Relaxed structures: Fm-3m AgBr(100) on P4/nmm BiOI(001)

1 cell of AgBr(100) on 1 of BiOI(001), with [01-1] along [100]; the film is strained by −1.6% and −1.6% in the plane and +1.8% along its normal. The learned potential PET-MAD placed the film on the substrate, for up to three pairs of terminations. DFT then relaxed up to 6 Å on each side of the interface, with the rest of the substrate held and the rest of the film rigid, and the same atoms of each slab alone.

The interface (8 Ag, 4 Bi, 8 Br, 4 I and 4 O atoms), relaxed in r2SCAN+rVV10:
28
Lattice="3.9947 0 0 0 3.9947 0 0 0 53.76" pbc="T T F"
I 1.996 0.003 7.336
Bi 3.992 1.995 9.194
O 0 0 10.412
O 1.997 1.996 10.411
Bi 1.997 0 11.632
I 0 1.997 13.474
I 1.997 0 16.576
Bi 0 1.997 18.419
O 3.993 0.001 19.635
O 1.996 2 19.635
Bi 1.998 0.001 20.847
I 3.988 2.004 22.689
Br 1.963 0.031 25.712
Ag 3.959 2.03 25.807
Ag 1.937 0.049 28.613
Br 3.936 2.046 28.68
Br 1.929 0.056 31.573
Ag 3.927 2.054 31.573
Ag 1.929 0.056 34.495
Br 3.927 2.054 34.495
Br 1.929 0.056 37.416
Ag 3.927 2.054 37.416
Ag 1.929 0.056 40.338
Br 3.927 2.054 40.338
Br 1.929 0.058 43.196
Ag 3.925 2.052 43.483
Ag 1.925 0.077 45.989
Br 3.923 2.075 46.358

The strained slab of Fm-3m AgBr(100) alone (8 Ag and 8 Br atoms), relaxed in r2SCAN+rVV10:
16
Lattice="3.9947 0 0 0 3.9947 0 0 0 34.56" pbc="T T F"
Br 2.439 0.128 6.91
Ag 0.521 2.135 7.324
Ag 1.847 0.069 9.769
Br 3.865 2.069 10.043
Br 1.899 0.078 12.909
Ag 3.896 2.075 12.909
Ag 1.899 0.078 15.831
Br 3.896 2.075 15.831
Br 1.899 0.078 18.753
Ag 3.896 2.075 18.753
Ag 1.899 0.078 21.675
Br 3.896 2.075 21.675
Br 1.899 0.08 24.532
Ag 3.894 2.074 24.82
Ag 1.895 0.098 27.326
Br 3.892 2.097 27.695
